Relaxed structures from a DFT study of B on Ge's site at the perfect screw dislocation in Ge (Fd-3m)

They can include metastable forms and reference structures, such as a clean host or a free molecule. Learned potentials proposed many of the starting structures, and made any amorphous part.

The defect in the dipole's cell (BGe575, charge +1), relaxed in r2SCAN:
576
Lattice="21.2816 -19.7002 2.0054 20.7081 19.7002 -2.014 0 0 16.0607" pbc="T T T"
Ge 30.174 10.246 -1.007
Ge 27.839 9.472 -0.781
Ge 13.858 6.926 -0.671
Ge 13.856 9.392 -0.745
Ge 25.524 6.189 -0.57
Ge 16.18 10.211 -0.592
Ge 23.172 10.283 -0.576
Ge 16.178 12.672 -0.56
Ge 25.484 13.588 -0.614
Ge 18.549 6.141 -0.496
Ge 20.865 6.981 -0.486
Ge 20.853 9.444 -0.532
Ge 23.163 12.748 -0.523
Ge 18.491 13.507 -0.482
Ge 18.446 15.967 -0.356
Ge 18.584 3.68 -0.345
Ge 20.758 16.818 -0.327
Ge 20.71 19.275 -0.059
Ge 14.187 -0.472 0.049
Ge 16.445 0.381 -0.032
Ge 40.799 0.396 -0.004
Ge 5.833 0.472 0.082
Ge 30.09 0.506 0.275
Ge 25.791 -3.663 0.405
Ge 14.114 -2.938 0.377
Ge 5.712 2.922 0.373
Ge 36.067 3.61 0.397
Ge 28.122 -2.825 0.542
Ge 33.758 2.736 0.521
Ge 8.043 3.675 0.628
Ge 11.825 -6.297 0.748
Ge 11.833 -3.875 0.668
Ge 8.044 6.155 0.732
Ge 30.471 -6.961 0.865
Ge 31.355 6.961 0.874
Ge 31.359 9.425 0.949
Ge 10.358 9.426 1.007
Ge 9.47 -6.99 1.081
Ge 10.357 6.958 1.089
Ge 32.79 -6.162 1.219
Ge 29.002 6.261 1.205
Ge 12.693 10.2 1.234
Ge 32.769 -3.686 1.253
Ge 28.999 3.837 1.281
Ge 26.676 10.284 1.278
Ge 26.672 12.755 1.341
Ge 7.06 -2.775 1.435
Ge 12.747 2.804 1.4
Ge 15.041 6.119 1.387
Ge 24.358 7.007 1.449
Ge 17.354 9.405 1.432
Ge 24.348 9.47 1.414
Ge 15.009 13.481 1.44
Ge 15.064 3.653 1.545
Ge 22.04 6.168 1.529
Ge 17.364 6.944 1.485
Ge 19.672 10.243 1.474
Ge 19.662 12.705 1.521
Ge 21.976 13.544 1.508
Ge 4.745 -3.642 1.557
Ge 35.098 -2.956 1.569
Ge 26.715 2.912 1.581
Ge 10.751 -0.566 1.676
Ge 19.761 2.859 1.698
Ge 22.069 3.704 1.673
Ge 21.936 16.004 1.653
Ge 34.977 -0.505 1.869
Ge 26.645 0.448 1.913
Ge 17.541 -0.448 2.037
Ge 24.386 -0.4 1.994
Ge 2.284 0.436 1.983
Ge 12.967 0.374 1.963
Ge 19.845 0.401 1.983
Ge 37.293 0.362 1.98
Ge 6.97 -0.339 2.112
Ge 20.034 -16.847 2.275
Ge 22.339 -15.988 2.294
Ge 22.256 -3.696 2.302
Ge 17.599 -2.909 2.284
Ge 24.568 -2.848 2.343
Ge 22.321 -13.527 2.437
Ge 19.961 -6.999 2.445
Ge 15.289 -3.753 2.387
Ge 37.254 2.813 2.355
Ge 4.539 3.741 2.385
Ge 17.654 -12.772 2.478
Ge 24.635 -12.684 2.512
Ge 17.651 -10.306 2.533
Ge 24.638 -10.222 2.548
Ge 19.968 -9.463 2.489
Ge 15.302 -6.214 2.529
Ge 22.276 -6.157 2.455
Ge 15.336 -13.618 2.571
Ge 26.966 -6.919 2.623
Ge 10.621 -2.893 2.615
Ge 12.986 -9.502 2.737
Ge 26.954 -9.378 2.688
Ge 12.988 -7.049 2.743
Ge 29.325 -3.654 2.696
Ge 32.551 3.629 2.654
Ge 29.304 -6.126 2.815
Ge 9.197 3.011 2.762
Ge 32.546 6.1 2.802
Ge 30.112 0.578 2.921
Ge 9.099 0.601 3.047
Ge 30.176 10.26 3.014
Ge 33.975 -7.048 3.23
Ge 8.297 -6.133 3.16
Ge 30.202 2.988 3.208
Ge 11.545 6.12 3.168
Ge 8.309 -3.657 3.281
Ge 31.642 -2.902 3.326
Ge 11.548 3.648 3.314
Ge 27.85 7.008 3.278
Ge 13.859 9.402 3.295
Ge 27.845 9.471 3.264
Ge 13.867 6.937 3.361
Ge 16.184 10.214 3.426
Ge 23.167 10.275 3.437
Ge 25.479 13.575 3.389
Ge 18.541 6.133 3.517
Ge 25.525 6.196 3.454
Ge 20.858 6.975 3.526
Ge 20.848 9.438 3.481
Ge 16.175 12.675 3.461
Ge 23.159 12.739 3.49
Ge 18.489 13.514 3.537
Ge 36.274 -3.76 3.579
Ge 3.534 -2.839 3.622
Ge 16.256 2.829 3.615
Ge 25.548 3.735 3.586
Ge 38.579 -2.917 3.687
Ge 23.241 2.891 3.702
Ge 18.572 3.67 3.666
Ge 18.464 15.976 3.68
Ge 20.768 16.824 3.7
Ge 38.531 -0.458 3.933
Ge 27.983 -0.349 3.864
Ge 3.375 -0.393 3.982
Ge 21.011 -0.42 4.021
Ge 16.305 0.377 3.99
Ge 23.296 0.434 3.991
Ge 33.97 0.362 4.008
Ge 40.83 0.398 3.986
Ge 20.691 19.28 3.987
Ge 13.986 -0.485 4.098
Ge 5.632 0.459 4.062
Ge 23.517 -16.809 4.276
Ge 18.857 -16.035 4.317
Ge 18.776 -3.728 4.306
Ge 21.087 -2.878 4.282
Ge 31.76 -0.586 4.296
Ge 18.794 -6.19 4.446
Ge 25.76 -3.639 4.425
Ge 14.111 -2.937 4.391
Ge 5.709 2.924 4.389
Ge 36.066 3.638 4.426
Ge 18.834 -13.571 4.465
Ge 25.808 -13.501 4.522
Ge 21.149 -12.723 4.454
Ge 21.145 -10.259 4.499
Ge 23.464 -9.416 4.541
Ge 16.479 -7.029 4.523
Ge 23.462 -6.951 4.488
Ge 28.077 -2.782 4.549
Ge 14.167 -12.795 4.626
Ge 16.481 -9.493 4.557
Ge 25.783 -6.109 4.586
Ge 11.777 -3.688 4.644
Ge 33.749 2.789 4.57
Ge 28.127 -12.683 4.696
Ge 14.166 -10.336 4.695
Ge 28.131 -10.225 4.712
Ge 11.781 -6.17 4.75
Ge 7.987 3.863 4.683
Ge 8 6.283 4.763
Ge 30.469 -6.982 4.895
Ge 31.36 6.944 4.88
Ge 30.459 -9.443 4.967
Ge 10.362 9.435 5.028
Ge 31.356 9.412 4.959
Ge 9.464 -6.971 5.107
Ge 10.353 6.974 5.1
Ge 32.823 -6.295 5.229
Ge 29.045 6.141 5.237
Ge 32.828 -3.876 5.309
Ge 29.052 3.66 5.341
Ge 12.69 10.218 5.281
Ge 26.659 10.307 5.292
Ge 7.065 -2.817 5.417
Ge 15.04 6.105 5.413
Ge 17.355 9.401 5.45
Ge 24.342 9.469 5.43
Ge 26.655 12.766 5.36
Ge 12.758 2.765 5.45
Ge 22.032 6.171 5.543
Ge 17.364 6.937 5.503
Ge 24.348 7.007 5.466
Ge 19.674 10.242 5.49
Ge 19.666 12.706 5.536
Ge 15.011 13.483 5.465
Ge 21.982 13.548 5.523
Ge 4.744 -3.663 5.56
Ge 35.109 -2.946 5.593
Ge 26.718 2.913 5.6
Ge 15.072 3.632 5.572
Ge 9.065 0.554 5.691
Ge 19.752 2.86 5.708
Ge 22.06 3.709 5.684
Ge 21.946 16.011 5.676
Ge 35.185 -0.482 5.926
Ge 26.848 0.463 5.897
Ge 17.536 -0.453 6.001
Ge 6.85 -0.388 5.978
Ge 24.526 -0.391 6.003
Ge 19.82 0.401 5.971
Ge 37.441 0.37 6.004
Ge 12.848 0.328 6.129
Ge 2.282 0.435 6.052
Ge 20.045 -16.846 6.286
Ge 22.349 -15.995 6.306
Ge 22.266 -3.684 6.329
Ge 17.591 -2.911 6.286
Ge 15.284 -3.759 6.402
Ge 24.584 -2.838 6.387
Ge 37.277 2.815 6.362
Ge 4.539 3.743 6.399
Ge 22.328 -13.533 6.45
Ge 17.659 -12.759 6.498
Ge 24.642 -12.689 6.527
Ge 19.973 -9.454 6.508
Ge 19.968 -6.991 6.464
Ge 15.301 -6.22 6.534
Ge 22.285 -6.148 6.474
Ge 15.341 -13.6 6.599
Ge 17.655 -10.296 6.551
Ge 24.638 -10.229 6.563
Ge 26.96 -6.946 6.634
Ge 9.196 2.88 6.63
Ge 12.98 -9.501 6.721
Ge 26.962 -9.412 6.698
Ge 12.978 -7.039 6.707
Ge 29.284 -3.66 6.691
Ge 32.513 3.63 6.706
Ge 29.284 -6.131 6.833
Ge 10.622 -3.021 6.776
Ge 32.526 6.105 6.828
Ge 31.725 -0.629 6.941
Ge 30.174 10.246 7.024
Ge 10.719 -0.611 7.062
Ge 8.276 -6.13 7.185
Ge 11.525 6.117 7.177
Ge 27.84 7.018 7.247
Ge 33.97 -7.027 7.304
Ge 8.27 -3.658 7.329
Ge 31.634 -3.034 7.262
Ge 11.507 3.642 7.298
Ge 13.854 9.395 7.323
Ge 27.839 9.472 7.251
Ge 30.204 2.865 7.373
Ge 13.857 6.928 7.377
Ge 16.181 10.209 7.442
Ge 25.484 13.587 7.416
Ge 18.55 6.141 7.536
Ge 25.524 6.19 7.461
Ge 20.865 6.981 7.545
Ge 20.853 9.444 7.499
Ge 23.172 10.283 7.454
Ge 16.178 12.668 7.479
Ge 23.163 12.748 7.509
Ge 36.272 -3.759 7.601
Ge 3.554 -2.842 7.635
Ge 16.278 2.83 7.641
Ge 25.542 3.73 7.605
Ge 18.49 13.508 7.553
Ge 38.573 -2.914 7.715
Ge 23.232 2.891 7.709
Ge 18.585 3.68 7.685
Ge 18.444 15.968 7.708
Ge 20.757 16.82 7.719
Ge 33.851 0.311 7.88
Ge 38.527 -0.459 8.006
Ge 3.514 -0.392 8.006
Ge 20.987 -0.42 8.009
Ge 27.867 -0.405 8.032
Ge 16.445 0.381 7.998
Ge 23.29 0.431 7.957
Ge 40.807 0.401 8.03
Ge 20.71 19.278 7.978
Ge 14.186 -0.472 8.079
Ge 5.832 0.473 8.113
Ge 23.514 -16.805 8.303
Ge 18.87 -16.025 8.328
Ge 18.761 -3.723 8.317
Ge 21.069 -2.877 8.294
Ge 30.079 0.54 8.313
Ge 14.114 -2.938 8.406
Ge 5.712 2.924 8.404
Ge 36.072 3.617 8.429
Ge 18.843 -13.565 8.478
Ge 25.811 -13.498 8.547
Ge 21.156 -12.72 8.465
Ge 21.15 -10.258 8.513
Ge 16.468 -7.029 8.539
Ge 23.464 -6.954 8.505
Ge 18.785 -6.187 8.46
Ge 25.79 -3.656 8.458
Ge 14.15 -12.781 8.646
Ge 16.475 -9.492 8.574
Ge 23.467 -9.416 8.555
Ge 25.785 -6.12 8.602
Ge 28.125 -2.825 8.634
Ge 33.761 2.747 8.553
Ge 14.148 -10.31 8.709
Ge 11.833 -3.876 8.697
Ge 8.044 3.679 8.66
Ge 28.123 -12.659 8.763
Ge 28.13 -10.205 8.758
Ge 11.825 -6.297 8.779
Ge 8.045 6.16 8.764
Ge 30.47 -6.961 8.915
Ge 31.354 6.962 8.907
Ge 30.465 -9.428 8.986
Ge 10.36 9.434 9.045
Ge 31.359 9.425 8.98
Ge 9.47 -6.991 9.112
Ge 10.358 6.965 9.123
Ge 29.002 6.263 9.243
Ge 32.788 -6.165 9.271
Ge 28.998 3.84 9.325
Ge 12.679 10.247 9.289
Ge 26.677 10.284 9.31
Ge 32.763 -3.693 9.437
Ge 12.748 2.803 9.432
Ge 15.044 6.115 9.425
Ge 24.348 9.47 9.445
Ge 26.672 12.755 9.372
Ge 7.06 -2.775 9.466
Ge 17.365 6.944 9.517
Ge 24.358 7.007 9.48
Ge 17.355 9.406 9.466
Ge 19.673 10.243 9.506
Ge 14.997 13.486 9.467
Ge 21.975 13.544 9.54
Ge 4.745 -3.642 9.589
Ge 35.101 -2.955 9.616
Ge 26.714 2.911 9.614
Ge 15.066 3.65 9.579
Ge 22.041 6.168 9.56
Ge 19.661 12.704 9.554
Ge 10.752 -0.566 9.707
Ge 19.761 2.859 9.728
Ge 22.069 3.704 9.704
Ge 21.941 16.004 9.69
Ge 34.979 -0.503 9.916
Ge 26.648 0.445 9.946
Ge 24.387 -0.4 10.025
Ge 2.285 0.44 10.016
Ge 12.968 0.373 9.994
Ge 19.844 0.401 10.014
Ge 37.294 0.365 10.014
Ge 17.541 -0.45 10.066
Ge 6.97 -0.339 10.143
Ge 20.039 -16.842 10.307
Ge 22.343 -15.984 10.326
Ge 22.246 -3.697 10.336
Ge 17.598 -2.911 10.313
Ge 15.288 -3.754 10.416
Ge 24.553 -2.848 10.383
Ge 37.256 2.815 10.387
Ge 4.544 3.749 10.417
Ge 22.324 -13.524 10.468
Ge 17.656 -12.769 10.51
Ge 24.638 -12.68 10.543
Ge 19.968 -9.462 10.52
Ge 19.961 -6.999 10.475
Ge 22.275 -6.157 10.486
Ge 15.337 -13.613 10.602
Ge 17.651 -10.304 10.564
Ge 24.642 -10.218 10.58
Ge 15.302 -6.214 10.559
Ge 10.622 -2.893 10.645
Ge 26.959 -9.371 10.721
Ge 26.971 -6.914 10.655
Ge 32.553 3.625 10.689
Ge 12.986 -9.502 10.768
Ge 12.988 -7.049 10.773
Ge 29.427 -3.656 10.789
Ge 9.198 3.012 10.792
Ge 32.546 6.097 10.833
Ge 29.308 -6.12 10.869
Ge 30.128 0.547 10.958
Ge 30.176 10.26 11.046
Ge 9.099 0.602 11.076
Ge 8.297 -6.133 11.19
Ge 30.208 2.964 11.24
Ge 11.545 6.122 11.198
Ge 33.943 -6.986 11.327
Ge 8.311 -3.657 11.311
Ge 11.549 3.649 11.344
Ge 27.849 7.009 11.313
Ge 13.855 9.411 11.325
Ge 27.845 9.472 11.297
Ge 13.866 6.943 11.391
Ge 25.48 13.575 11.419
Ge 18.542 6.133 11.548
Ge 25.525 6.196 11.485
Ge 20.849 9.437 11.511
Ge 16.182 10.221 11.456
Ge 23.168 10.275 11.467
Ge 16.165 12.682 11.492
Ge 23.16 12.738 11.52
Ge 31.788 -3.026 11.64
Ge 16.259 2.823 11.645
Ge 25.548 3.735 11.617
Ge 20.859 6.974 11.556
Ge 18.482 13.514 11.567
Ge 36.214 -3.763 11.656
Ge 38.534 -2.921 11.739
Ge 3.537 -2.838 11.655
Ge 23.241 2.891 11.734
Ge 18.572 3.669 11.696
Ge 18.454 15.976 11.71
Ge 20.761 16.823 11.73
Ge 27.987 -0.363 11.893
Ge 38.52 -0.463 11.972
Ge 3.376 -0.392 12.014
Ge 16.307 0.373 12.021
Ge 23.295 0.435 12.022
Ge 40.821 0.394 12.019
Ge 20.688 19.278 12.017
Ge 13.986 -0.487 12.129
Ge 21.01 -0.42 12.052
Ge 33.963 0.355 12.054
Ge 5.633 0.461 12.093
Ge 23.521 -16.804 12.308
Ge 18.858 -16.033 12.348
Ge 18.771 -3.729 12.337
Ge 21.079 -2.879 12.314
Ge 31.769 -0.619 12.347
Ge 25.763 -3.641 12.449
Ge 14.111 -2.938 12.421
Ge 5.71 2.926 12.42
Ge 18.835 -13.57 12.496
Ge 21.15 -12.722 12.485
Ge 21.146 -10.259 12.53
Ge 23.462 -6.952 12.518
Ge 18.793 -6.191 12.477
Ge 36.066 3.636 12.456
Ge 25.817 -13.489 12.553
Ge 16.481 -9.493 12.588
Ge 23.464 -9.416 12.571
Ge 16.478 -7.03 12.553
Ge 25.781 -6.11 12.616
Ge 28.084 -2.796 12.578
Ge 33.755 2.783 12.6
Ge 14.166 -12.796 12.658
Ge 28.138 -12.661 12.727
Ge 14.165 -10.337 12.726
Ge 28.153 -10.196 12.744
Ge 11.777 -3.689 12.675
Ge 7.988 3.868 12.712
Ge 11.781 -6.17 12.78
Ge 8.003 6.289 12.792
Ge 30.533 -6.919 12.93
Ge 31.36 6.941 12.91
Ge 30.485 -9.392 12.999
Ge 31.356 9.41 12.989
Ge 9.465 -6.971 13.138
Ge 10.355 6.983 13.127
Ge 10.368 9.446 13.051
Ge 32.826 -5.971 13.266
Ge 29.047 6.133 13.268
Ge 12.681 10.265 13.289
Ge 26.659 10.309 13.323
B 32.835 -3.869 13.367
Ge 7.07 -2.816 13.447
Ge 29.058 3.648 13.371
Ge 15.043 6.099 13.435
Ge 26.655 12.767 13.391
Ge 12.759 2.764 13.479
Ge 17.364 6.938 13.532
Ge 24.348 7.007 13.496
Ge 17.355 9.404 13.477
Ge 24.342 9.47 13.461
Ge 19.675 10.241 13.519
Ge 14.997 13.492 13.497
Ge 4.75 -3.662 13.589
Ge 34.835 -3.065 13.598
Ge 26.72 2.911 13.629
Ge 15.074 3.628 13.599
Ge 22.032 6.171 13.574
Ge 19.665 12.705 13.562
Ge 21.982 13.548 13.551
Ge 9.066 0.555 13.719
Ge 19.752 2.86 13.738
Ge 22.06 3.71 13.715
Ge 21.951 16.011 13.698
Ge 26.848 0.46 13.92
Ge 35.142 -0.579 13.953
Ge 17.536 -0.454 14.032
Ge 6.851 -0.387 14.007
Ge 24.526 -0.392 14.031
Ge 37.393 0.326 14.034
Ge 19.82 0.401 14.001
Ge 2.28 0.434 14.082
Ge 12.848 0.327 14.159
Ge 20.041 -16.851 14.318
Ge 22.346 -15.997 14.338
Ge 17.589 -2.912 14.319
Ge 15.283 -3.759 14.434
Ge 22.263 -3.686 14.356
Ge 24.58 -2.841 14.406
Ge 37.256 2.783 14.391
Ge 4.537 3.742 14.43
Ge 22.327 -13.535 14.481
Ge 17.658 -12.76 14.528
Ge 19.972 -9.455 14.538
Ge 19.966 -6.992 14.495
Ge 22.284 -6.149 14.503
Ge 15.342 -13.602 14.63
Ge 24.642 -12.69 14.557
Ge 17.655 -10.297 14.582
Ge 24.639 -10.23 14.592
Ge 15.301 -6.22 14.565
Ge 26.963 -9.412 14.727
Ge 12.978 -7.039 14.738
Ge 26.96 -6.948 14.662
Ge 29.339 -3.656 14.688
Ge 9.197 2.881 14.659
Ge 32.517 3.623 14.733
Ge 12.979 -9.502 14.752
Ge 29.278 -6.125 14.846
Ge 10.624 -3.021 14.807
Ge 32.526 6.1 14.858
Ge 31.771 -3.127 15.032
Ge 31.735 -0.677 14.961
Ge 10.719 -0.61 15.092
Ge 8.277 -6.129 15.215
Ge 11.525 6.118 15.202
Ge 33.947 -6.967 15.275
Ge 11.508 3.643 15.325
Ge 27.84 7.018 15.274
Ge 8.271 -3.658 15.359
Ge 30.213 2.84 15.399
Ge 36.207 -3.75 15.573
Ge 25.542 3.729 15.633
Ge 38.529 -2.919 15.724
Ge 3.558 -2.842 15.661
Ge 16.277 2.83 15.671
Ge 23.232 2.89 15.739
Ge 33.843 0.3 15.896
Ge 38.519 -0.467 16.029
Ge 3.515 -0.393 16.034
Ge 20.987 -0.42 16.039
Ge 23.291 0.43 15.986
Ge 27.86 -0.399 16.058
Ge 23.513 -16.806 16.333
Ge 18.763 -3.723 16.348
Ge 21.072 -2.877 16.324
Ge 18.853 -16.044 16.358
Ge 18.835 -13.578 16.508
Ge 21.149 -12.728 16.495
Ge 21.146 -10.265 16.543
Ge 23.461 -6.958 16.534
Ge 18.785 -6.187 16.491
Ge 25.811 -13.498 16.577
Ge 16.474 -9.493 16.604
Ge 23.464 -9.421 16.584
Ge 16.468 -7.029 16.57
Ge 25.782 -6.126 16.628
Ge 14.15 -12.783 16.677
Ge 14.148 -10.312 16.74
Ge 28.123 -12.66 16.792
Ge 28.131 -10.206 16.786
Ge 30.465 -9.428 17.01
